Relaxed structures from a DFT study of Tl on In's site at the inversion domain boundary of the type IDB* on (10-10) in InN (P63mc)

They can include metastable forms and reference structures, such as a clean host or a free molecule. Learned potentials proposed many of the starting structures, and made any amorphous part.

A guest at one site (In143N144Tl), relaxed in r2SCAN:
288
Lattice="10.6427 0 0 0 11.4441 0 0 0 36.9844" pbc="T T T"
In 0 0.014 0.963
In 3.547 0.014 0.963
In 7.095 0.014 0.962
N 0 3.566 0.959
N 3.548 3.566 0.959
N 7.095 3.567 0.954
In -0.001 5.737 0.962
In 3.548 5.737 0.962
In 7.095 5.737 0.96
N 0 9.288 0.962
N 3.547 9.288 0.962
N 7.095 9.288 0.961
N 1.774 0.705 1.987
N 5.321 0.704 1.986
N 8.869 0.704 1.986
In 1.774 2.876 1.98
In 5.324 2.875 1.977
In 8.866 2.875 1.977
N 1.774 6.427 1.984
N 5.322 6.428 1.984
N 8.868 6.428 1.984
In 1.774 8.597 1.984
In 5.322 8.598 1.984
In 8.868 8.598 1.984
In 1.774 0.017 4.038
In 5.323 0.016 4.037
In 8.868 0.016 4.037
N 1.774 3.566 4.031
N 5.327 3.567 4.022
N 8.863 3.567 4.022
In 1.774 5.738 4.034
In 5.323 5.738 4.033
In 8.868 5.738 4.033
N 1.774 9.291 4.033
N 5.324 9.29 4.033
N 8.867 9.29 4.033
In 3.554 2.869 5.034
In 7.095 2.873 5.049
In 10.637 2.869 5.033
N -0.001 6.431 5.049
N 3.548 6.431 5.049
In 3.549 8.596 5.047
In 10.642 8.597 5.047
N 0 0.702 5.062
N 3.548 0.702 5.062
N 7.095 0.705 5.06
N 7.095 6.426 5.058
In 7.095 8.593 5.052
In 3.554 0.009 7.117
In 7.095 0.017 7.117
In 10.637 0.009 7.118
N 3.611 3.604 7.061
N 7.095 3.574 7.099
N 10.578 3.605 7.061
In 7.095 5.737 7.115
In 3.553 5.763 7.109
In 10.637 5.763 7.109
N 3.553 9.287 7.099
N 7.095 9.298 7.102
N 10.637 9.287 7.099
N 1.774 0.608 8.136
N 5.323 0.689 8.113
N 8.868 0.69 8.113
Tl 1.773 2.933 8.112
In 5.333 2.895 8.11
In 8.857 2.895 8.11
N 1.774 6.42 8.104
N 5.327 6.418 8.111
N 8.863 6.417 8.111
In 1.774 8.634 8.107
In 5.325 8.621 8.107
In 8.865 8.621 8.107
In 1.774 0.64 10.286
In 5.32 0.664 10.274
In 8.871 0.665 10.275
N 1.774 2.834 10.347
N 5.323 2.872 10.27
N 8.869 2.873 10.27
In 1.774 6.392 10.267
In 5.323 6.39 10.27
In 8.868 6.389 10.271
N 1.774 8.597 10.269
N 5.324 8.596 10.268
N 8.868 8.596 10.269
In 3.56 3.548 11.278
In 7.096 3.547 11.264
In 10.632 3.548 11.278
N 0.001 5.713 11.271
N 3.548 5.713 11.27
N 7.096 5.712 11.274
In 3.551 9.265 11.263
In 7.096 9.272 11.262
In 10.64 9.265 11.263
N 3.556 11.427 11.284
N 7.096 11.437 11.275
N 10.635 11.427 11.284
In 3.55 0.692 13.329
In 7.096 0.692 13.326
In 10.641 0.692 13.329
N 3.553 2.859 13.331
N 7.096 2.86 13.32
N 10.638 2.859 13.331
In 0.001 6.413 13.324
In 3.548 6.413 13.324
In 7.096 6.416 13.323
N 0 8.58 13.32
N 3.548 8.58 13.32
N 7.096 8.583 13.317
In 1.774 3.547 14.343
In 5.326 3.549 14.347
In 8.866 3.549 14.347
N 1.774 5.718 14.34
N 5.323 5.72 14.341
N 8.869 5.72 14.341
In 1.774 9.27 14.339
In 5.322 9.27 14.34
In 8.869 9.27 14.34
N 1.774 11.441 14.343
N 5.324 11.441 14.345
N 8.868 11.441 14.345
In 1.774 0.689 16.392
In 5.323 0.689 16.393
In 8.869 0.689 16.393
N 1.774 2.859 16.392
N 5.323 2.859 16.395
N 8.868 2.859 16.395
In 1.774 6.411 16.39
In 5.322 6.412 16.39
In 8.869 6.412 16.39
N 1.774 8.581 16.389
N 5.322 8.581 16.39
N 8.869 8.582 16.39
In 0 3.55 17.414
In 3.548 3.55 17.414
In 7.096 3.55 17.418
N 0.001 5.72 17.412
N 3.548 5.72 17.412
N 7.096 5.721 17.413
In 0.001 9.272 17.412
In 3.548 9.271 17.412
In 7.096 9.271 17.413
N 0 11.442 17.414
N 3.548 11.442 17.414
N 7.096 11.442 17.416
In 0 0.689 19.462
In 3.548 0.689 19.462
In 7.096 0.689 19.463
N 0 2.86 19.462
N 3.548 2.86 19.462
N 7.096 2.859 19.465
In 0 6.411 19.461
In 3.548 6.411 19.461
In 7.096 6.411 19.461
N 0 8.582 19.46
N 3.548 8.582 19.461
N 7.096 8.582 19.461
N 1.774 -0.001 20.484
N 5.321 -0.001 20.485
N 8.87 -0.001 20.485
In 1.774 3.551 20.483
In 5.321 3.551 20.484
In 8.87 3.551 20.484
N 1.774 5.721 20.484
N 5.322 5.721 20.484
N 8.87 5.722 20.484
In 1.774 9.273 20.483
In 5.322 9.273 20.483
In 8.87 9.273 20.483
In 1.774 0.689 22.534
In 5.321 0.689 22.534
In 8.869 0.689 22.534
N 1.774 2.86 22.532
N 5.321 2.86 22.533
N 8.869 2.86 22.533
In 1.774 6.411 22.533
In 5.322 6.411 22.533
In 8.869 6.411 22.533
N 1.774 8.582 22.531
N 5.322 8.582 22.532
N 8.869 8.582 22.532
In 0 3.556 23.548
In 3.548 3.556 23.548
In 7.095 3.556 23.548
In 0 9.278 23.547
In 3.548 9.278 23.547
In 7.095 9.278 23.547
N 0 0.001 23.555
N 3.548 0.001 23.555
N 7.095 0.001 23.555
N 0 5.723 23.554
N 3.548 5.723 23.554
N 7.095 5.724 23.554
In 0 0.689 25.611
In 3.548 0.689 25.611
In 7.095 0.689 25.611
N 0 2.854 25.597
N 3.548 2.854 25.597
N 7.095 2.854 25.597
In 0 6.411 25.611
In 3.548 6.411 25.611
In 7.095 6.411 25.611
N 0 8.576 25.597
N 3.548 8.576 25.597
N 7.095 8.576 25.597
N 1.774 0.014 26.601
N 5.321 0.014 26.601
N 8.869 0.014 26.601
In 1.774 3.53 26.597
In 5.321 3.53 26.597
In 8.869 3.53 26.597
N 1.774 5.737 26.601
N 5.321 5.737 26.601
N 8.869 5.736 26.601
In 1.774 9.252 26.597
In 5.321 9.252 26.597
In 8.869 9.252 26.597
In 1.774 0.035 28.762
In 5.321 0.035 28.762
In 8.869 0.035 28.762
N 1.774 3.55 28.757
N 5.321 3.55 28.757
N 8.869 3.55 28.757
In 1.774 5.757 28.762
In 5.321 5.757 28.762
In 8.869 5.757 28.762
N 1.774 9.272 28.757
N 5.321 9.272 28.757
N 8.869 9.272 28.757
In 0 2.876 29.747
In 3.547 2.876 29.747
In 7.095 2.876 29.747
In 0 8.598 29.748
In 3.547 8.598 29.748
In 7.095 8.598 29.748
N 0 0.711 29.762
N 3.547 0.711 29.762
N 7.095 0.711 29.762
N 0 6.433 29.761
N 3.547 6.433 29.761
N 7.095 6.433 29.761
In 0 0.008 31.811
In 3.547 0.008 31.811
In 7.095 0.008 31.811
N 0 3.563 31.803
N 3.547 3.563 31.803
N 7.095 3.563 31.803
In 0 5.731 31.811
In 3.547 5.731 31.811
In 7.095 5.73 31.811
N 0 9.285 31.804
N 3.547 9.285 31.804
N 7.095 9.285 31.804
N 1.774 0.704 32.828
N 5.321 0.704 32.827
N 8.869 0.704 32.827
In 1.774 2.875 32.824
In 5.321 2.875 32.823
In 8.869 2.875 32.823
N 1.774 6.426 32.827
N 5.321 6.426 32.826
N 8.869 6.426 32.826
In 1.774 8.597 32.825
In 5.321 8.597 32.825
In 8.869 8.597 32.825
In 1.774 0.013 34.877
In 5.321 0.013 34.876
In 8.869 0.013 34.876
N 1.774 3.565 34.873
N 5.32 3.565 34.872
N 8.87 3.565 34.872
In 1.774 5.736 34.876
In 5.321 5.735 34.875
In 8.869 5.735 34.875
N 1.774 9.287 34.875
N 5.321 9.287 34.875
N 8.869 9.287 34.875
N 0 0.705 35.899
N 3.547 0.705 35.899
N 7.095 0.704 35.898
In 0 2.875 35.896
In 3.547 2.875 35.896
In 7.095 2.875 35.892
N 0 6.427 35.898
N 3.547 6.427 35.898
N 7.095 6.427 35.896
In 0 8.597 35.898
In 3.547 8.597 35.898
In 7.095 8.597 35.897

A guest at one site (In143N144Tl), relaxed in r2SCAN:
288
Lattice="10.6427 0 0 0 11.4441 0 0 0 36.9844" pbc="T T T"
In 0 0.01 0.959
In 3.551 0.009 0.954
In 7.092 0.009 0.954
N 0 3.56 0.962
N 3.548 3.561 0.96
N 7.094 3.561 0.96
In 0 5.731 0.962
In 3.548 5.731 0.961
In 7.095 5.731 0.961
N 0 9.283 0.96
N 3.549 9.282 0.959
N 7.094 9.282 0.959
N 1.779 0.699 1.973
N 5.321 0.699 1.982
N 8.864 0.699 1.972
In 1.775 2.869 1.983
In 5.321 2.87 1.984
In 8.868 2.869 1.983
N 1.775 6.422 1.984
N 5.321 6.42 1.987
N 8.868 6.422 1.984
In 1.775 8.591 1.98
In 5.321 8.59 1.983
In 8.868 8.591 1.98
In 1.783 0.007 4.021
In 5.322 0.01 4.03
In 8.86 0.007 4.021
N 1.779 3.563 4.031
N 5.321 3.558 4.034
N 8.863 3.563 4.031
In 1.778 5.732 4.033
In 5.321 5.73 4.036
In 8.865 5.732 4.033
N 1.775 9.281 4.03
N 5.321 9.283 4.032
N 8.868 9.281 4.03
N 0 0.724 4.984
In 0 2.883 5.048
In 0 8.575 5.036
In 3.548 8.587 5.049
In 7.095 8.587 5.049
N 3.549 0.695 5.056
N 7.094 0.695 5.056
In 3.548 2.864 5.053
In 7.095 2.864 5.053
N 0 6.408 5.054
N 3.549 6.42 5.059
N 7.094 6.42 5.06
Tl 0 0.014 7.123
In 3.56 0.007 7.111
In 7.083 0.007 7.112
N 0 3.569 7.105
N 3.552 3.571 7.101
N 7.09 3.571 7.101
In 0 5.738 7.118
In 3.553 5.733 7.116
In 7.09 5.733 7.116
N 0 9.205 7.1
N 3.548 9.287 7.1
N 7.095 9.287 7.1
N 1.837 0.715 8.144
N 5.322 0.685 8.114
N 8.807 0.716 8.144
In 1.779 2.913 8.113
In 5.321 2.891 8.106
In 8.864 2.914 8.114
N 1.779 6.391 8.117
N 5.321 6.412 8.113
N 8.864 6.391 8.118
In 1.786 8.597 8.108
In 5.322 8.616 8.105
In 8.858 8.597 8.108
In 1.78 0.683 10.295
In 5.321 0.668 10.275
In 8.863 0.683 10.295
N 1.773 2.89 10.277
N 5.321 2.876 10.268
N 8.87 2.89 10.277
In 1.775 6.386 10.278
In 5.321 6.395 10.274
In 8.868 6.386 10.279
N 1.776 8.595 10.268
N 5.321 8.602 10.266
N 8.867 8.595 10.268
In 0 3.558 11.269
In 3.552 3.554 11.265
In 7.091 3.555 11.265
N 0 5.721 11.28
N 3.551 5.719 11.279
N 7.092 5.719 11.279
In 0 9.274 11.254
In 3.548 9.275 11.261
In 7.095 9.275 11.261
N 0 11.441 11.277
N 3.552 11.439 11.286
N 7.09 11.439 11.286
In 0 0.698 13.329
In 3.551 0.7 13.332
In 7.092 0.7 13.332
N 0 2.865 13.323
N 3.549 2.867 13.321
N 7.094 2.867 13.321
In 0 6.425 13.328
In 3.548 6.422 13.327
In 7.094 6.422 13.327
N 0 8.592 13.314
N 3.548 8.589 13.318
N 7.095 8.589 13.318
N 1.774 0.004 14.344
N 5.321 0.003 14.349
N 8.869 0.004 14.344
In 1.774 3.555 14.341
In 5.321 3.556 14.343
In 8.869 3.555 14.341
N 1.774 5.727 14.342
N 5.321 5.726 14.344
N 8.869 5.727 14.342
In 1.774 9.277 14.338
In 5.321 9.276 14.341
In 8.869 9.277 14.338
In 1.774 0.695 16.393
In 5.321 0.695 16.396
In 8.869 0.695 16.393
N 1.774 2.866 16.391
N 5.321 2.865 16.392
N 8.869 2.866 16.391
In 1.774 6.417 16.391
In 5.321 6.417 16.393
In 8.869 6.417 16.391
N 1.774 8.588 16.388
N 5.321 8.587 16.39
N 8.869 8.588 16.388
N 0 0.004 17.414
N 3.547 0.004 17.415
N 7.096 0.004 17.415
In 0 3.556 17.413
In 3.547 3.556 17.414
In 7.095 3.556 17.414
N 0 5.726 17.413
N 3.547 5.726 17.414
N 7.095 5.726 17.414
In 0 9.277 17.412
In 3.547 9.277 17.412
In 7.096 9.277 17.412
In 0 0.694 19.462
In 3.547 0.694 19.463
In 7.096 0.694 19.463
N 0 2.865 19.461
N 3.547 2.864 19.462
N 7.095 2.864 19.462
In 0 6.416 19.461
In 3.547 6.416 19.462
In 7.095 6.416 19.462
N 0 8.587 19.46
N 3.547 8.587 19.461
N 7.095 8.587 19.461
N 1.773 0.003 20.485
N 5.321 0.004 20.484
N 8.869 0.003 20.485
In 1.774 3.556 20.483
In 5.321 3.556 20.483
In 8.869 3.556 20.483
N 1.774 5.726 20.484
N 5.321 5.726 20.484
N 8.869 5.726 20.484
In 1.774 9.278 20.483
In 5.321 9.278 20.482
In 8.869 9.278 20.483
In 1.774 0.693 22.534
In 5.321 0.693 22.534
In 8.869 0.693 22.534
N 1.774 2.864 22.532
N 5.321 2.864 22.532
N 8.869 2.864 22.532
In 1.774 6.415 22.534
In 5.321 6.415 22.534
In 8.869 6.415 22.534
N 1.774 8.586 22.531
N 5.321 8.586 22.531
N 8.869 8.586 22.531
In 0 3.559 23.547
In 3.548 3.559 23.547
In 7.095 3.559 23.547
In 0 9.281 23.547
In 3.548 9.281 23.547
In 7.095 9.281 23.547
N 0 0.004 23.555
N 3.548 0.004 23.554
N 7.095 0.004 23.554
N 0 5.726 23.554
N 3.548 5.726 23.554
N 7.095 5.726 23.554
In 0 0.69 25.611
In 3.548 0.69 25.611
In 7.095 0.69 25.611
N 0 2.855 25.596
N 3.548 2.855 25.596
N 7.095 2.855 25.596
In 0 6.412 25.611
In 3.548 6.412 25.611
In 7.095 6.412 25.611
N 0 8.577 25.596
N 3.548 8.577 25.596
N 7.095 8.577 25.596
N 1.774 0.015 26.601
N 5.321 0.015 26.601
N 8.869 0.015 26.601
In 1.774 3.53 26.596
In 5.321 3.53 26.596
In 8.869 3.53 26.596
N 1.774 5.737 26.601
N 5.321 5.737 26.601
N 8.869 5.737 26.601
In 1.774 9.252 26.596
In 5.321 9.252 26.596
In 8.869 9.252 26.596
In 1.774 0.034 28.761
In 5.321 0.034 28.761
In 8.869 0.034 28.761
N 1.774 3.549 28.756
N 5.321 3.549 28.756
N 8.869 3.549 28.756
In 1.774 5.756 28.762
In 5.321 5.756 28.762
In 8.869 5.756 28.762
N 1.774 9.271 28.756
N 5.321 9.271 28.756
N 8.869 9.271 28.756
In 0 2.874 29.747
In 3.547 2.874 29.747
In 7.095 2.874 29.747
In 0 8.596 29.747
In 3.547 8.596 29.746
In 7.095 8.596 29.746
N 0 0.709 29.761
N 3.547 0.709 29.76
N 7.095 0.709 29.76
N 0 6.431 29.762
N 3.548 6.431 29.761
N 7.095 6.431 29.761
In 0 0.005 31.81
In 3.547 0.005 31.809
In 7.096 0.005 31.809
N 0 3.56 31.803
N 3.547 3.56 31.803
N 7.095 3.56 31.803
In 0 5.727 31.811
In 3.547 5.727 31.811
In 7.095 5.727 31.811
N 0 9.282 31.803
N 3.547 9.282 31.803
N 7.095 9.282 31.803
N 1.774 0.701 32.825
N 5.321 0.701 32.822
N 8.869 0.701 32.825
In 1.774 2.872 32.824
In 5.321 2.872 32.823
In 8.869 2.872 32.824
N 1.774 6.423 32.827
N 5.321 6.423 32.826
N 8.869 6.423 32.827
In 1.774 8.594 32.824
In 5.321 8.594 32.823
In 8.869 8.594 32.824
In 1.774 0.009 34.873
In 5.321 0.009 34.87
In 8.869 0.009 34.873
N 1.774 3.561 34.874
N 5.321 3.561 34.873
N 8.869 3.561 34.874
In 1.774 5.731 34.876
In 5.321 5.731 34.875
In 8.869 5.731 34.876
N 1.774 9.283 34.874
N 5.321 9.283 34.872
N 8.869 9.283 34.874
N 0 0.7 35.895
N 3.549 0.701 35.892
N 7.094 0.7 35.892
In 0 2.871 35.898
In 3.548 2.871 35.896
In 7.095 2.871 35.896
N 0 6.422 35.898
N 3.548 6.422 35.897
N 7.095 6.422 35.897
In 0 8.593 35.896
In 3.548 8.592 35.895
In 7.095 8.592 35.895

A guest at one site (In143N144Tl), relaxed in r2SCAN:
288
Lattice="10.6427 0 0 0 11.4441 0 0 0 36.9844" pbc="T T T"
N 3.553 3.563 0.95
N 7.088 3.563 0.949
In 0 0.012 0.963
In 3.55 0.012 0.96
In 7.092 0.012 0.96
N 0 3.561 0.958
In 0 5.732 0.962
In 3.548 5.733 0.961
In 7.094 5.733 0.961
N 0 9.287 0.961
N 3.549 9.286 0.96
N 7.093 9.286 0.96
N 1.775 0.7 1.986
N 5.321 0.703 1.987
N 8.867 0.7 1.986
In 1.78 2.87 1.968
In 5.321 2.874 1.983
In 8.862 2.87 1.968
N 1.774 6.427 1.98
N 5.321 6.423 1.988
N 8.868 6.426 1.98
In 1.774 8.594 1.98
In 5.321 8.594 1.986
In 8.868 8.594 1.98
In 5.321 0.013 4.037
N 1.835 3.592 3.997
N 5.321 3.564 4.032
N 8.806 3.592 3.997
In 5.321 5.733 4.038
In 1.778 5.755 4.035
In 8.864 5.755 4.035
N 1.779 9.272 4.032
N 5.321 9.288 4.034
N 8.863 9.272 4.032
In 1.786 11.442 4.031
In 8.856 11.442 4.031
N -0.001 0.612 5.064
N 3.548 0.699 5.063
N 7.094 0.699 5.063
Tl -0.001 2.864 5.053
In 3.558 2.866 5.057
In 7.084 2.865 5.057
N 0 6.426 5.062
N 3.552 6.426 5.065
N 7.09 6.427 5.065
In 0 8.599 5.055
In 3.552 8.591 5.057
In 7.09 8.591 5.057
In 0 0.001 7.138
In 3.547 0.015 7.121
In 7.095 0.015 7.121
N 3.547 3.57 7.106
N 7.094 3.57 7.107
In 3.548 5.736 7.119
In 7.094 5.736 7.119
In 0 5.755 7.125
N 0 9.281 7.113
N 3.549 9.295 7.106
N 7.093 9.295 7.106
N -0.001 3.6 7.182
N 1.774 0.689 8.117
N 5.321 0.691 8.113
N 8.867 0.689 8.117
In 1.783 2.896 8.123
In 5.321 2.897 8.111
In 8.858 2.896 8.124
N 1.779 6.415 8.114
N 5.321 6.41 8.113
N 8.862 6.415 8.114
In 1.778 8.618 8.111
In 5.321 8.617 8.108
In 8.863 8.618 8.111
In 1.775 0.666 10.279
In 5.321 0.669 10.274
In 8.867 0.665 10.279
N 1.778 2.871 10.282
N 5.321 2.876 10.271
N 8.864 2.87 10.283
In 1.774 6.391 10.275
In 5.321 6.39 10.273
In 8.868 6.391 10.275
N 1.774 8.598 10.271
N 5.321 8.597 10.268
N 8.868 8.598 10.272
In -0.001 3.55 11.262
In 3.55 3.551 11.267
In 7.092 3.551 11.268
N 0 5.715 11.274
N 3.548 5.716 11.276
N 7.094 5.716 11.276
In 0 9.271 11.262
In 3.548 9.271 11.262
In 7.093 9.271 11.262
N 0 11.435 11.277
N 3.549 11.436 11.277
N 7.092 11.436 11.277
In 0 0.697 13.326
In 3.548 0.696 13.326
In 7.094 0.696 13.326
N 0 2.864 13.319
N 3.549 2.863 13.322
N 7.093 2.863 13.322
In 0 6.418 13.324
In 3.547 6.419 13.325
In 7.094 6.419 13.325
N 0 8.585 13.318
N 3.548 8.586 13.318
N 7.094 8.586 13.318
N 1.773 0.001 14.341
N 5.321 0.001 14.343
N 8.868 0.001 14.341
In 1.773 3.552 14.34
In 5.321 3.553 14.343
In 8.869 3.552 14.34
N 1.773 5.723 14.341
N 5.321 5.724 14.342
N 8.869 5.723 14.341
In 1.773 9.274 14.339
In 5.321 9.274 14.34
In 8.869 9.274 14.338
In 1.773 0.693 16.39
In 5.321 0.693 16.391
In 8.868 0.693 16.39
N 1.773 2.863 16.39
N 5.321 2.863 16.392
N 8.868 2.863 16.389
In 1.773 6.415 16.389
In 5.321 6.415 16.391
In 8.869 6.415 16.389
N 1.773 8.585 16.388
N 5.321 8.585 16.389
N 8.868 8.585 16.388
N 0 0.002 17.412
N 3.547 0.002 17.412
N 7.095 0.002 17.412
In -0.001 3.553 17.412
In 3.547 3.553 17.412
In 7.095 3.553 17.412
N 0 5.724 17.412
N 3.547 5.724 17.412
N 7.095 5.724 17.412
In 0 9.275 17.411
In 3.547 9.275 17.411
In 7.095 9.275 17.411
In 0 0.693 19.46
In 3.547 0.693 19.46
In 7.095 0.693 19.46
N 0 2.863 19.46
N 3.547 2.863 19.46
N 7.095 2.863 19.46
In 0 6.415 19.46
In 3.547 6.415 19.46
In 7.095 6.415 19.46
N 0 8.585 19.459
N 3.547 8.585 19.46
N 7.095 8.585 19.46
N 1.773 0.002 20.483
N 5.321 0.002 20.483
N 8.869 0.002 20.483
In 1.773 3.554 20.482
In 5.321 3.554 20.482
In 8.869 3.554 20.482
N 1.773 5.725 20.483
N 5.321 5.725 20.483
N 8.869 5.725 20.483
In 1.773 9.276 20.481
In 5.321 9.276 20.481
In 8.869 9.276 20.481
In 1.773 0.692 22.532
In 5.321 0.692 22.532
In 8.868 0.692 22.532
N 1.773 2.863 22.53
N 5.321 2.863 22.53
N 8.868 2.863 22.53
In 1.773 6.414 22.532
In 5.321 6.414 22.532
In 8.868 6.414 22.532
N 1.773 8.585 22.53
N 5.321 8.585 22.53
N 8.868 8.585 22.53
In -0.001 3.559 23.546
In 3.547 3.559 23.546
In 7.095 3.559 23.546
In 0 9.281 23.546
In 3.547 9.281 23.546
In 7.095 9.281 23.546
N 0 0.004 23.553
N 3.547 0.004 23.553
N 7.095 0.004 23.553
N 0 5.726 23.553
N 3.547 5.726 23.553
N 7.095 5.726 23.553
In 0 0.69 25.609
In 3.547 0.69 25.609
In 7.095 0.69 25.609
N 0 2.855 25.595
N 3.547 2.855 25.595
N 7.095 2.855 25.595
In 0 6.413 25.609
In 3.547 6.413 25.609
In 7.095 6.413 25.609
N 0 8.577 25.595
N 3.547 8.577 25.595
N 7.095 8.577 25.595
N 1.773 0.015 26.6
N 5.321 0.015 26.6
N 8.869 0.015 26.6
In 1.773 3.531 26.594
In 5.321 3.531 26.594
In 8.869 3.531 26.594
N 1.773 5.738 26.6
N 5.321 5.737 26.6
N 8.868 5.738 26.6
In 1.773 9.252 26.595
In 5.321 9.253 26.595
In 8.869 9.252 26.595
In 1.773 0.034 28.76
In 5.321 0.034 28.761
In 8.869 0.034 28.76
N 1.773 3.55 28.754
N 5.321 3.55 28.755
N 8.869 3.55 28.754
In 1.773 5.756 28.76
In 5.321 5.756 28.76
In 8.869 5.756 28.76
N 1.773 9.272 28.755
N 5.321 9.272 28.755
N 8.869 9.272 28.755
In 0 2.874 29.745
In 3.547 2.874 29.744
In 7.095 2.874 29.744
In 0 8.597 29.746
In 3.547 8.597 29.746
In 7.095 8.597 29.746
N 0 0.71 29.761
N 3.547 0.71 29.76
N 7.095 0.71 29.76
N 0 6.432 29.76
N 3.547 6.432 29.76
N 7.095 6.432 29.76
In 0 0.006 31.81
In 3.547 0.006 31.809
In 7.095 0.006 31.809
N 0 3.561 31.801
N 3.546 3.561 31.8
N 7.096 3.561 31.8
In 0 5.729 31.81
In 3.547 5.729 31.809
In 7.095 5.729 31.809
N 0 9.283 31.803
N 3.547 9.283 31.802
N 7.095 9.283 31.802
N 1.773 0.702 32.826
N 5.321 0.702 32.824
N 8.869 0.702 32.826
In 1.773 2.873 32.822
In 5.321 2.873 32.818
In 8.869 2.873 32.822
N 1.774 6.424 32.826
N 5.321 6.424 32.824
N 8.869 6.424 32.826
In 1.773 8.595 32.824
In 5.321 8.595 32.823
In 8.869 8.595 32.824
In 1.773 0.01 34.875
In 5.321 0.01 34.873
In 8.869 0.01 34.875
N 1.773 3.563 34.871
N 5.321 3.563 34.865
N 8.869 3.563 34.871
In 1.774 5.733 34.875
In 5.321 5.733 34.873
In 8.868 5.733 34.875
N 1.773 9.284 34.874
N 5.321 9.284 34.872
N 8.869 9.284 34.874
N 0 0.702 35.898
N 3.548 0.702 35.896
N 7.094 0.701 35.896
In 0 2.873 35.893
In 3.55 2.872 35.889
In 7.092 2.872 35.889
N 0 6.423 35.897
N 3.548 6.424 35.897
N 7.094 6.424 35.897
In 0 8.594 35.897
In 3.548 8.594 35.896
In 7.094 8.595 35.896
